Relaxed structures from a DFT study of Ni on Si's site in SiC (P63mc)

They can include metastable forms and reference structures, such as a clean host or a free molecule. Learned potentials proposed many of the starting structures, and made any amorphous part.

A periodic cell (C80NiSi79, charge -2, net moment 2 μB), relaxed in HSE06:
160
Lattice="-6.1558 10.6622 0 7.6948 -2.6655 -10.0772 -12.3116 -5.3311 0" pbc="T T T"
Si -4.597 2.677 -10.065
Si -1.559 2.678 -10.064
Si -3.078 5.308 -10.064
C -6.156 -5.33 -8.192
C -3.076 -5.331 -8.193
C -7.694 -2.666 -8.19
C -4.616 -2.663 -8.193
C -1.538 -2.665 -8.191
C 1.539 -2.664 -8.187
C 4.616 -2.666 -8.193
C -9.235 0 -8.188
C -6.161 0 -8.194
C -3.076 0.004 -8.195
C 0.001 0 -8.187
C 3.075 0.001 -8.194
C -10.774 2.666 -8.19
C -7.698 2.661 -8.194
C -4.635 2.655 -8.162
C -1.521 2.657 -8.159
C 1.541 2.664 -8.186
C -6.152 5.332 -8.195
C -0.001 5.331 -8.188
C -3.077 5.351 -8.16
Si -4.616 -6.218 -7.551
Si -6.153 -3.553 -7.551
Si -3.078 -3.554 -7.552
Si 0 -3.556 -7.558
Si -7.693 -0.889 -7.557
Si -4.616 -0.88 -7.563
Si -1.541 -0.887 -7.558
Si 1.537 -0.889 -7.558
Si 4.614 -0.891 -7.562
Si -9.235 1.779 -7.557
Si -3.078 1.781 -7.554
Si 3.08 1.777 -7.557
Si -7.688 4.44 -7.563
Si -4.614 4.44 -7.555
Si -1.542 4.441 -7.553
Si 1.537 4.442 -7.558
Si -0.002 7.109 -7.557
Si -6.161 1.775 -7.547
Si 0.003 1.775 -7.545
Si -3.078 7.112 -7.546
C -7.704 -6.223 -5.686
C -9.232 -3.555 -5.663
C -6.155 -3.553 -5.668
C -3.078 -3.553 -5.669
C -10.772 -0.889 -5.661
C -7.695 -0.89 -5.663
C -4.617 -0.878 -5.686
C -1.54 -0.888 -5.663
C 1.535 -0.889 -5.663
C -12.313 1.779 -5.662
C -9.236 1.778 -5.663
C -6.163 1.773 -5.655
C -3.076 1.779 -5.657
C 0.007 1.774 -5.65
C -10.773 4.443 -5.668
C -7.686 4.437 -5.686
C -4.615 4.443 -5.658
C -1.535 4.445 -5.655
C -6.157 7.107 -5.663
C -3.08 7.113 -5.653
Si -6.157 -5.331 -5.016
Si -10.767 -2.667 -5.034
Si -7.685 -2.671 -5.033
Si -4.616 -2.662 -5.016
Si -1.548 -2.671 -5.034
Si -12.31 0.004 -5.036
Si -9.231 0.002 -5.037
Si -6.151 -0.003 -5.034
Si -3.084 -0.001 -5.037
Si -0.003 -0.003 -5.034
Si 3.081 -0.004 -5.038
Si -13.852 2.674 -5.034
Si -10.773 2.677 -5.033
Si -7.696 2.672 -5.034
Si -4.62 2.664 -5.039
Si -1.537 2.666 -5.036
Si -9.231 5.331 -5.016
Si -6.16 5.327 -5.037
Si -3.078 5.333 -5.037
Si -4.621 7.996 -5.035
C -4.616 -2.564 -3.201
C -12.403 5.279 -3.2
C -9.145 5.283 -3.2
C -9.255 -5.33 -3.15
C -10.771 -2.664 -3.146
C -7.693 -2.667 -3.149
C -12.307 0.003 -3.148
C -9.234 0 -3.148
C -6.165 0.008 -3.147
C -3.069 0.016 -3.148
C -0.007 -0.001 -3.146
C -13.859 2.649 -3.147
C -10.773 2.669 -3.149
C -7.692 2.654 -3.147
C -4.616 2.665 -3.148
C -1.533 2.672 -3.147
C -6.137 5.333 -3.148
C -3.073 5.327 -3.147
C -7.697 7.996 -3.149
C -4.621 7.996 -3.147
Si -7.677 -4.462 -2.533
Si -10.778 -4.446 -2.521
Si -12.307 -1.772 -2.519
Si -9.223 -1.78 -2.52
Si -6.128 -1.787 -2.532
Si -3.104 -1.785 -2.533
Si -13.851 0.887 -2.52
Si -10.769 0.901 -2.521
Si -7.69 0.891 -2.522
Si -4.619 0.884 -2.524
Si -1.542 0.892 -2.52
Si -15.39 3.555 -2.524
Si -12.319 3.581 -2.532
Si -9.228 3.584 -2.532
Si -6.16 3.556 -2.524
Si -3.079 3.552 -2.521
Ni -10.774 6.22 -2.475
Si -7.714 6.202 -2.532
Si -4.614 6.217 -2.521
Si -6.167 8.879 -2.52
C -10.775 -4.443 -0.624
C -12.31 -1.775 -0.625
C -9.231 -1.777 -0.625
C -6.151 -1.778 -0.625
C -13.851 0.888 -0.624
C -10.771 0.891 -0.625
C -7.693 0.89 -0.623
C -4.617 0.888 -0.625
C -1.54 0.89 -0.624
C -15.392 3.553 -0.628
C -12.313 3.558 -0.625
C -9.232 3.56 -0.625
C -6.157 3.555 -0.626
C -3.078 3.554 -0.625
C -13.849 6.216 -0.626
C -7.697 6.217 -0.623
C -4.616 6.219 -0.623
C -9.237 8.884 -0.625
C -6.158 8.884 -0.623
C -10.772 6.219 -0.447
Si -10.769 -2.665 -0.001
Si -7.683 -2.671 -0.011
Si -12.309 0.003 -0.001
Si -9.232 0.001 -0.003
Si -6.155 -0.009 -0.005
Si -3.081 -0.01 -0.006
Si -0.001 -0.001 -0.001
Si -13.846 2.673 -0.007
Si -10.771 2.679 -0.011
Si -7.702 2.671 -0.005
Si -4.621 2.665 -0.005
Si -1.538 2.665 0
Si -15.382 5.332 -0.007
Si -6.165 5.334 -0.004
Si -3.077 5.332 -0.001
Si -7.705 7.991 -0.008
Si -4.618 7.998 -0.003

A periodic cell (C80NiSi79, charge -1, net moment 3 μB), relaxed in HSE06:
160
Lattice="-6.1558 10.6622 0 7.6948 -2.6655 -10.0772 -12.3116 -5.3311 0" pbc="T T T"
C -6.156 -5.331 -8.19
C -3.077 -5.331 -8.19
C -7.694 -2.666 -8.189
C -4.616 -2.665 -8.19
C -1.539 -2.665 -8.189
C 1.539 -2.665 -8.188
C 4.616 -2.666 -8.19
C -9.234 0 -8.188
C -6.159 0 -8.191
C -3.077 0.002 -8.192
C 0.001 0 -8.187
C 3.076 0.001 -8.191
C -10.774 2.666 -8.189
C -7.697 2.663 -8.191
C -4.625 2.661 -8.179
C -1.531 2.662 -8.177
C 1.541 2.665 -8.187
C -6.154 5.331 -8.192
C -3.077 5.34 -8.178
C 0 5.331 -8.188
Si -4.616 -6.219 -7.554
Si -6.155 -3.554 -7.554
Si -3.078 -3.554 -7.554
Si 0 -3.555 -7.558
Si -7.694 -0.889 -7.557
Si -4.616 -0.884 -7.561
Si -1.54 -0.888 -7.558
Si 1.538 -0.889 -7.557
Si 4.615 -0.89 -7.56
Si -9.234 1.778 -7.557
Si -6.158 1.776 -7.554
Si -3.078 1.78 -7.558
Si 0.001 1.776 -7.553
Si 3.079 1.777 -7.557
Si -7.691 4.441 -7.561
Si -4.615 4.441 -7.558
Si -1.541 4.442 -7.558
Si 1.538 4.442 -7.558
Si -3.078 7.109 -7.553
Si -0.001 7.108 -7.557
C -7.701 -6.223 -5.675
C -9.233 -3.555 -5.662
C -6.155 -3.554 -5.665
C -3.078 -3.554 -5.665
C -10.772 -0.889 -5.662
C -7.695 -0.889 -5.662
C -4.617 -0.881 -5.675
C -1.54 -0.888 -5.663
C 1.537 -0.889 -5.663
C -12.312 1.778 -5.662
C -9.235 1.777 -5.662
C -6.158 1.775 -5.66
C -3.076 1.778 -5.661
C 0.003 1.776 -5.658
C -10.773 4.443 -5.665
C -7.689 4.439 -5.675
C -4.616 4.442 -5.662
C -1.537 4.444 -5.66
C -6.156 7.108 -5.663
C -3.079 7.11 -5.659
Si -6.159 -5.332 -5.029
Si -10.77 -2.666 -5.037
Si -7.69 -2.668 -5.035
Si -4.616 -2.662 -5.03
Si -1.543 -2.668 -5.036
Si -12.311 0.002 -5.038
Si -9.232 0.001 -5.037
Si -6.154 -0.001 -5.036
Si -3.08 0.001 -5.038
Si -0.002 -0.001 -5.037
Si 3.078 -0.002 -5.037
Si -13.852 2.668 -5.036
Si -10.773 2.671 -5.035
Si -7.695 2.668 -5.036
Si -4.618 2.665 -5.04
Si -1.538 2.666 -5.039
Si -9.23 5.33 -5.03
Si -6.157 5.329 -5.038
Si -3.078 5.331 -5.039
Si -4.619 7.996 -5.037
C -4.616 -2.582 -3.179
C -12.385 5.289 -3.179
C -9.161 5.291 -3.179
C -9.248 -5.33 -3.149
C -10.773 -2.665 -3.148
C -7.696 -2.666 -3.149
C -12.309 0.001 -3.149
C -9.234 0 -3.149
C -6.162 0.006 -3.148
C -3.071 0.011 -3.149
C -0.004 0 -3.148
C -13.856 2.653 -3.148
C -10.773 2.665 -3.149
C -7.692 2.657 -3.148
C -4.616 2.665 -3.15
C -1.536 2.67 -3.149
C -6.142 5.332 -3.149
C -3.075 5.327 -3.149
C -7.694 7.997 -3.149
C -4.618 7.996 -3.149
Si -10.777 -4.444 -2.519
Si -7.69 -4.45 -2.523
Si -12.31 -1.775 -2.519
Si -9.23 -1.778 -2.52
Si -6.146 -1.78 -2.523
Si -3.086 -1.778 -2.523
Si -13.851 0.886 -2.52
Si -10.771 0.893 -2.52
Si -7.693 0.889 -2.52
Si -4.618 0.886 -2.522
Si -1.54 0.892 -2.519
Si -15.39 3.554 -2.522
Si -12.315 3.562 -2.522
Si -9.231 3.565 -2.523
Si -6.158 3.555 -2.522
Si -3.079 3.553 -2.52
Ni -10.773 6.22 -2.523
Si -7.7 6.213 -2.523
Si -4.613 6.218 -2.52
Si -6.16 8.883 -2.519
C -10.775 -4.443 -0.624
C -12.311 -1.776 -0.624
C -9.233 -1.777 -0.624
C -6.155 -1.775 -0.624
C -13.851 0.887 -0.624
C -10.772 0.889 -0.624
C -7.694 0.889 -0.623
C -4.617 0.889 -0.625
C -1.539 0.89 -0.624
C -15.391 3.553 -0.626
C -12.314 3.553 -0.624
C -9.232 3.554 -0.624
C -6.156 3.554 -0.625
C -3.078 3.554 -0.624
C -13.853 6.218 -0.624
C -7.692 6.219 -0.623
C -4.615 6.219 -0.623
C -9.233 8.887 -0.624
C -6.156 8.885 -0.623
C -10.773 6.219 -0.538
Si -10.771 -2.665 -0.001
Si -7.69 -2.668 -0.006
Si -12.31 0.001 -0.001
Si -9.233 0 -0.002
Si -6.156 -0.004 -0.002
Si -3.079 -0.004 -0.003
Si -0.001 0 -0.001
Si -13.849 2.668 -0.003
Si -10.772 2.671 -0.006
Si -7.698 2.668 -0.002
Si -4.619 2.665 -0.003
Si -1.539 2.666 0
Si -15.387 5.332 -0.003
Si -12.303 5.336 -0.001
Si -9.243 5.337 -0.001
Si -6.159 5.332 -0.002
Si -3.077 5.331 0
Si -10.772 7.986 -0.001
Si -7.699 7.994 -0.004
Si -4.617 7.997 -0.002

A periodic cell (C80NiSi79, net moment 2 μB), relaxed in HSE06:
160
Lattice="-6.1558 10.6622 0 7.6948 -2.6655 -10.0772 -12.3116 -5.3311 0" pbc="T T T"
Si -0.003 -5.332 -10.075
Si 1.538 -2.665 -10.075
Si -3.078 5.332 -10.067
Si 0.003 5.328 -10.073
C -6.157 -5.332 -8.193
C -3.077 -5.332 -8.192
C -7.696 -2.665 -8.192
C -4.616 -2.666 -8.193
C -1.537 -2.665 -8.191
C 1.539 -2.665 -8.187
C 4.617 -2.666 -8.189
C -9.234 0 -8.188
C -6.156 -0.001 -8.189
C -3.078 0.001 -8.189
C 0 0 -8.188
C 3.076 0 -8.191
C -10.773 2.666 -8.189
C -7.696 2.663 -8.19
C -4.622 2.664 -8.182
C -1.534 2.664 -8.181
C 1.54 2.665 -8.187
C -6.155 5.332 -8.189
C -3.078 5.339 -8.177
C 0.001 5.331 -8.185
Si -4.617 -6.219 -7.56
Si -6.159 -3.554 -7.567
Si -3.075 -3.555 -7.565
Si 0.001 -3.554 -7.558
Si -7.696 -0.889 -7.559
Si -4.617 -0.89 -7.564
Si -1.539 -0.888 -7.559
Si 1.538 -0.888 -7.558
Si 4.614 -0.889 -7.564
Si -9.235 1.778 -7.557
Si -6.158 1.776 -7.556
Si -3.078 1.778 -7.558
Si 0.002 1.777 -7.555
Si 3.078 1.777 -7.559
Si -7.692 4.44 -7.562
Si -4.616 4.442 -7.555
Si -1.539 4.443 -7.555
Si 1.539 4.442 -7.557
Si -3.078 7.111 -7.552
Si 0 7.109 -7.557
C -7.702 -6.221 -5.674
C -9.235 -3.554 -5.664
C -6.163 -3.554 -5.676
C -3.073 -3.556 -5.673
C -10.773 -0.888 -5.662
C -7.697 -0.889 -5.664
C -4.618 -0.892 -5.664
C -1.539 -0.891 -5.663
C 1.537 -0.889 -5.663
C -12.311 1.779 -5.662
C -9.235 1.779 -5.662
C -6.156 1.772 -5.66
C -3.078 1.772 -5.661
C 0.001 1.775 -5.66
C -10.773 4.446 -5.667
C -7.687 4.438 -5.674
C -4.614 4.44 -5.661
C -1.538 4.442 -5.66
C -6.155 7.107 -5.662
C -3.077 7.11 -5.658
Si -6.16 -5.328 -5.052
Si -4.619 -2.685 -5.067
Si -7.698 -2.665 -5.042
Si -1.537 -2.667 -5.041
Si -9.235 0.002 -5.04
Si -6.158 -0.006 -5.04
Si -3.078 -0.006 -5.04
Si -0.001 -0.001 -5.039
Si 3.076 0 -5.04
Si -13.85 2.67 -5.04
Si -10.773 2.671 -5.039
Si -7.694 2.666 -5.04
Si -4.617 2.662 -5.039
Si -1.539 2.663 -5.039
Si 1.538 2.666 -5.039
Si -9.228 5.33 -5.048
Si -6.153 5.329 -5.039
Si -3.076 5.331 -5.038
Si 0 5.333 -5.039
Si -4.616 7.997 -5.038
C -9.25 -5.329 -3.151
C -7.709 -2.663 -3.151
C -4.624 -2.624 -3.18
C -13.85 2.672 -3.15
C -7.69 2.664 -3.15
C -1.541 2.661 -3.15
C -12.381 5.333 -3.188
C -9.161 5.32 -3.185
C -7.684 7.994 -3.15
C -10.778 -2.664 -3.15
C -12.31 0.003 -3.15
C -9.236 0.004 -3.15
C -6.155 -0.008 -3.15
C -3.083 -0.013 -3.15
C -0.004 -0.001 -3.15
C -10.772 2.674 -3.149
C -4.615 2.659 -3.149
C -6.137 5.329 -3.15
C -3.071 5.331 -3.149
C -4.614 7.997 -3.149
Si -10.781 -4.441 -2.519
Si -7.711 -4.437 -2.517
Si -12.314 -1.776 -2.52
Si -9.243 -1.773 -2.519
Si -6.18 -1.791 -2.503
Si -3.058 -1.797 -2.502
Si -13.847 0.892 -2.519
Si -10.773 0.895 -2.519
Si -7.698 0.887 -2.516
Si -4.618 0.881 -2.516
Si -1.54 0.884 -2.517
Si -15.39 3.559 -2.519
Si -12.305 3.568 -2.515
Si -9.234 3.562 -2.515
Si -6.152 3.554 -2.519
Si -3.077 3.553 -2.519
Ni -10.77 6.187 -2.514
Si -7.678 6.218 -2.516
Si -4.608 6.22 -2.519
Si -6.15 8.885 -2.518
C -10.776 -4.442 -0.625
C -12.313 -1.776 -0.626
C -9.236 -1.775 -0.625
C -6.159 -1.777 -0.618
C -13.849 0.891 -0.625
C -10.772 0.893 -0.625
C -7.694 0.89 -0.624
C -4.617 0.886 -0.623
C -1.54 0.888 -0.625
C -15.39 3.555 -0.625
C -12.312 3.56 -0.623
C -9.231 3.558 -0.623
C -6.155 3.554 -0.625
C -3.078 3.554 -0.625
C -13.858 6.222 -0.624
C -10.771 6.229 -0.553
C -7.687 6.22 -0.622
C -4.614 6.221 -0.624
C -9.231 8.883 -0.618
C -6.155 8.885 -0.623
Si -10.774 -2.665 -0.003
Si -12.311 0.002 -0.004
Si -9.234 0.002 -0.002
Si -3.078 -0.001 0.001
Si -0.001 0 0
Si -13.85 2.669 -0.002
Si -10.772 2.671 -0.001
Si -7.695 2.668 -0.001
Si -4.617 2.666 -0.002
Si -1.539 2.666 -0.003
Si -15.392 5.331 -0.001
Si -12.314 5.34 0
Si -9.23 5.338 0
Si -6.152 5.331 0
Si -3.077 5.332 -0.003
Si -4.616 7.997 0

A periodic cell (C80NiSi79, charge +1, net moment 1 μB), relaxed in HSE06:
160
Lattice="-6.1558 10.6622 0 7.6948 -2.6655 -10.0772 -12.3116 -5.3311 0" pbc="T T T"
Si -0.003 -5.329 -10.069
Si 1.539 -2.661 -10.074
Si 4.618 -2.662 -10.076
Si -6.16 -0.003 -10.076
Si -3.078 -0.004 -10.07
Si 0.004 -0.001 -10.074
Si -7.699 2.664 -10.075
Si -4.629 2.659 -10.065
Si -1.529 2.659 -10.066
Si 1.542 2.664 -10.074
Si -3.078 5.344 -10.065
Si 0.003 5.332 -10.068
Si 3.077 5.331 -10.076
C -6.156 -5.331 -8.196
C -3.077 -5.331 -8.195
C -7.697 -2.664 -8.194
C -4.617 -2.665 -8.195
C -1.536 -2.664 -8.192
C 1.54 -2.665 -8.187
C 4.617 -2.666 -8.188
C -9.234 0 -8.188
C -6.157 0 -8.188
C -3.077 -0.001 -8.185
C 0.001 0 -8.187
C 3.078 0.001 -8.189
C -10.773 2.663 -8.193
C -7.696 2.664 -8.188
C -4.621 2.663 -8.178
C -1.537 2.663 -8.18
C 1.539 2.666 -8.187
C -6.156 5.332 -8.185
C -3.079 5.335 -8.179
C 0 5.331 -8.185
Si -4.617 -6.223 -7.575
Si -6.159 -3.552 -7.575
Si -3.075 -3.552 -7.574
Si 0.001 -3.552 -7.557
Si -7.697 -0.889 -7.56
Si -4.618 -0.889 -7.565
Si -1.537 -0.889 -7.558
Si 1.54 -0.888 -7.557
Si 4.617 -0.888 -7.567
Si -9.235 1.776 -7.56
Si -6.161 1.774 -7.553
Si -3.079 1.775 -7.553
Si 0.003 1.775 -7.553
Si 3.078 1.777 -7.56
Si -7.696 4.442 -7.565
Si -4.618 4.443 -7.553
Si -1.539 4.443 -7.553
Si 1.539 4.442 -7.556
Si -3.077 7.113 -7.553
Si 0 7.108 -7.558
C -7.694 -6.219 -5.668
C -9.233 -3.553 -5.664
C -6.159 -3.552 -5.681
C -3.073 -3.552 -5.68
C -10.773 -0.889 -5.662
C -7.696 -0.889 -5.664
C -4.618 -0.888 -5.666
C -1.537 -0.889 -5.662
C 1.543 -0.887 -5.661
C -12.311 1.777 -5.663
C -9.235 1.777 -5.664
C -6.159 1.775 -5.658
C -3.08 1.774 -5.659
C 0 1.776 -5.66
C -10.772 4.438 -5.681
C -7.694 4.442 -5.667
C -4.62 4.443 -5.659
C -1.541 4.442 -5.66
C -6.154 7.11 -5.662
C -3.076 7.111 -5.659
Si -6.144 -5.324 -5.081
Si -4.617 -2.678 -5.081
Si -9.244 5.337 -5.081
Si -9.23 -5.328 -5.043
Si -7.697 -2.664 -5.047
Si -1.535 -2.664 -5.045
Si -9.236 -0.001 -5.042
Si -6.158 -0.004 -5.042
Si -3.077 -0.004 -5.042
Si 0.003 0.001 -5.04
Si -13.846 2.668 -5.042
Si -10.773 2.662 -5.046
Si -7.699 2.665 -5.042
Si -4.619 2.665 -5.037
Si -1.54 2.664 -5.039
Si 1.538 2.666 -5.04
Si -6.159 5.334 -5.042
Si -3.078 5.332 -5.039
Si -0.001 5.329 -5.04
Si -4.614 7.999 -5.039
C -9.22 -5.331 -3.152
C -10.773 -2.665 -3.151
C -7.7 -2.662 -3.152
C -4.616 -2.654 -3.192
C -12.315 -0.002 -3.151
C -9.235 0 -3.151
C -6.151 -0.007 -3.151
C -3.085 -0.011 -3.151
C 0.006 0 -3.15
C -13.844 2.677 -3.151
C -10.773 2.658 -3.152
C -7.699 2.673 -3.151
C -1.544 2.661 -3.151
C -12.32 5.326 -3.191
C -9.224 5.325 -3.193
C -6.168 5.33 -3.151
C -3.082 5.334 -3.15
C -7.687 8 -3.152
C -4.621 2.664 -3.149
C -4.612 7.999 -3.149
Si -10.769 -4.438 -2.517
Si -7.696 -4.417 -2.501
Si -12.315 -1.78 -2.52
Si -9.242 -1.774 -2.518
Si -6.179 -1.786 -2.501
Si -3.054 -1.787 -2.501
Si -13.849 0.888 -2.517
Si -10.775 0.879 -2.518
Si -7.702 0.885 -2.514
Si -4.617 0.887 -2.514
Si -1.535 0.885 -2.517
Si -12.291 3.539 -2.501
Si -9.254 3.538 -2.501
Si -15.385 3.556 -2.515
Si -6.158 3.555 -2.514
Si -3.08 3.554 -2.519
Ni -10.771 6.22 -2.488
Si -7.692 6.244 -2.501
Si -4.619 6.225 -2.516
Si -6.146 8.89 -2.517
C -10.772 -4.443 -0.626
C -12.312 -1.777 -0.628
C -9.233 -1.777 -0.625
C -6.158 -1.776 -0.619
C -13.851 0.889 -0.626
C -10.772 0.889 -0.625
C -7.694 0.889 -0.624
C -4.617 0.888 -0.623
C -1.539 0.887 -0.626
C -15.389 3.554 -0.623
C -12.311 3.552 -0.618
C -9.235 3.552 -0.619
C -6.157 3.555 -0.623
C -3.079 3.554 -0.626
C -13.852 6.221 -0.619
C -10.775 6.22 -0.556
C -7.695 6.221 -0.619
C -4.619 6.221 -0.625
C -9.232 8.884 -0.619
C -6.157 8.884 -0.624
Si -10.773 -2.666 -0.006
Si -12.312 -0.001 -0.006
Si -9.233 0 -0.001
Si 0 -0.002 -0.003
Si -4.616 2.667 -0.001
Si -1.54 2.666 -0.007
Si -3.08 5.331 -0.004

A periodic cell (C80NiSi79, charge +1, net moment 1 μB), relaxed in HSE06:
160
Lattice="-6.1558 10.6622 0 7.6948 -2.6655 -10.0772 -12.3116 -5.3311 0" pbc="T T T"
Si -0.003 -5.329 -10.07
Si 1.54 -2.661 -10.075
Si -3.078 -0.004 -10.071
Si 0.004 -0.001 -10.075
Si -4.629 2.659 -10.065
Si -1.528 2.659 -10.067
Si 1.542 2.664 -10.075
Si -3.078 5.344 -10.066
Si 0.003 5.332 -10.069
C -6.156 -5.331 -8.197
C -3.077 -5.331 -8.196
C -7.697 -2.664 -8.195
C -4.617 -2.665 -8.196
C -1.536 -2.664 -8.193
C 1.54 -2.664 -8.188
C 4.618 -2.666 -8.189
C -9.234 0 -8.189
C -6.157 0 -8.189
C -3.077 -0.001 -8.186
C 0.001 0 -8.188
C 3.078 0.001 -8.19
C -10.773 2.663 -8.194
C -7.696 2.665 -8.189
C -4.621 2.663 -8.179
C -1.537 2.663 -8.181
C 1.539 2.666 -8.188
C -6.156 5.332 -8.186
C -3.078 5.335 -8.18
C 0 5.331 -8.186
Si -4.617 -6.223 -7.576
Si -6.159 -3.552 -7.576
Si -3.074 -3.552 -7.575
Si 0.001 -3.552 -7.558
Si -7.696 -0.889 -7.561
Si -4.618 -0.889 -7.566
Si -1.537 -0.889 -7.559
Si 1.541 -0.887 -7.558
Si 4.617 -0.888 -7.567
Si -9.235 1.776 -7.561
Si -6.16 1.774 -7.554
Si -3.079 1.775 -7.554
Si 0.004 1.775 -7.554
Si 3.078 1.778 -7.561
Si -7.695 4.442 -7.566
Si -4.618 4.443 -7.554
Si -1.539 4.443 -7.554
Si 1.54 4.442 -7.557
Si -3.077 7.113 -7.554
Si 0.001 7.108 -7.559
C -7.693 -6.219 -5.668
C -9.233 -3.553 -5.665
C -6.159 -3.551 -5.682
C -3.073 -3.551 -5.681
C -10.773 -0.889 -5.663
C -7.695 -0.889 -5.665
C -4.617 -0.888 -5.668
C -1.537 -0.889 -5.663
C 1.543 -0.887 -5.662
C -12.311 1.777 -5.664
C -9.235 1.777 -5.665
C -6.159 1.775 -5.659
C -3.08 1.774 -5.66
C 0.001 1.776 -5.661
C -10.772 4.438 -5.682
C -7.694 4.442 -5.668
C -4.619 4.443 -5.659
C -1.541 4.442 -5.661
C -6.154 7.11 -5.663
C -3.075 7.111 -5.66
Si -6.143 -5.324 -5.082
Si -4.616 -2.678 -5.082
Si -9.244 5.337 -5.083
Si -9.229 -5.328 -5.044
Si -7.697 -2.664 -5.048
Si -1.535 -2.664 -5.046
Si -9.235 -0.001 -5.043
Si -6.158 -0.004 -5.043
Si -3.077 -0.004 -5.043
Si 0.003 0.001 -5.041
Si -13.846 2.668 -5.043
Si -10.773 2.662 -5.047
Si -7.699 2.666 -5.043
Si -4.619 2.665 -5.038
Si -1.54 2.664 -5.04
Si 1.539 2.666 -5.041
Si -6.158 5.334 -5.043
Si -3.078 5.332 -5.04
Si -0.001 5.329 -5.041
Si -4.614 7.999 -5.04
C -9.219 -5.331 -3.153
C -10.773 -2.665 -3.152
C -7.7 -2.662 -3.153
C -4.616 -2.654 -3.193
C -12.314 -0.002 -3.152
C -9.234 0 -3.152
C -6.151 -0.006 -3.152
C -3.084 -0.011 -3.152
C 0.006 0 -3.151
C -13.844 2.677 -3.152
C -10.773 2.658 -3.153
C -7.698 2.673 -3.152
C -1.544 2.661 -3.152
C -12.32 5.326 -3.192
C -9.223 5.325 -3.194
C -6.168 5.33 -3.152
C -3.082 5.335 -3.151
C -7.687 8 -3.153
C -4.612 7.999 -3.15
C -4.621 2.665 -3.15
Si -10.769 -4.438 -2.518
Si -7.696 -4.417 -2.502
Si -12.315 -1.78 -2.521
Si -9.241 -1.773 -2.519
Si -6.179 -1.786 -2.502
Si -3.054 -1.787 -2.502
Si -13.849 0.888 -2.518
Si -10.775 0.879 -2.519
Si -7.701 0.885 -2.515
Si -4.617 0.887 -2.515
Si -1.535 0.885 -2.518
Si -12.291 3.539 -2.501
Si -9.254 3.538 -2.502
Si -15.385 3.556 -2.516
Si -6.158 3.555 -2.515
Si -3.08 3.554 -2.52
Ni -10.771 6.22 -2.489
Si -7.692 6.244 -2.502
Si -4.618 6.225 -2.517
Si -6.145 8.89 -2.518
C -10.772 -4.443 -0.627
C -12.312 -1.777 -0.629
C -9.232 -1.777 -0.626
C -6.157 -1.776 -0.62
C -13.851 0.889 -0.627
C -10.772 0.889 -0.626
C -7.694 0.889 -0.625
C -4.617 0.888 -0.624
C -1.539 0.887 -0.627
C -15.389 3.554 -0.624
C -12.311 3.552 -0.619
C -9.234 3.552 -0.62
C -6.157 3.555 -0.624
C -3.079 3.554 -0.627
C -13.852 6.221 -0.619
C -10.775 6.219 -0.557
C -7.695 6.221 -0.62
C -4.618 6.221 -0.626
C -9.232 8.884 -0.62
C -6.156 8.884 -0.625
Si -10.773 -2.666 -0.007
Si -12.312 -0.001 -0.007
Si -9.233 0.001 -0.002
Si -3.077 0.004 0
Si 0 -0.002 -0.004
Si -13.854 2.663 0.001
Si -4.616 2.667 -0.002
Si -1.54 2.666 -0.008
Si -15.394 5.329 0.001
Si -3.08 5.331 -0.005
Si -4.617 7.996 0
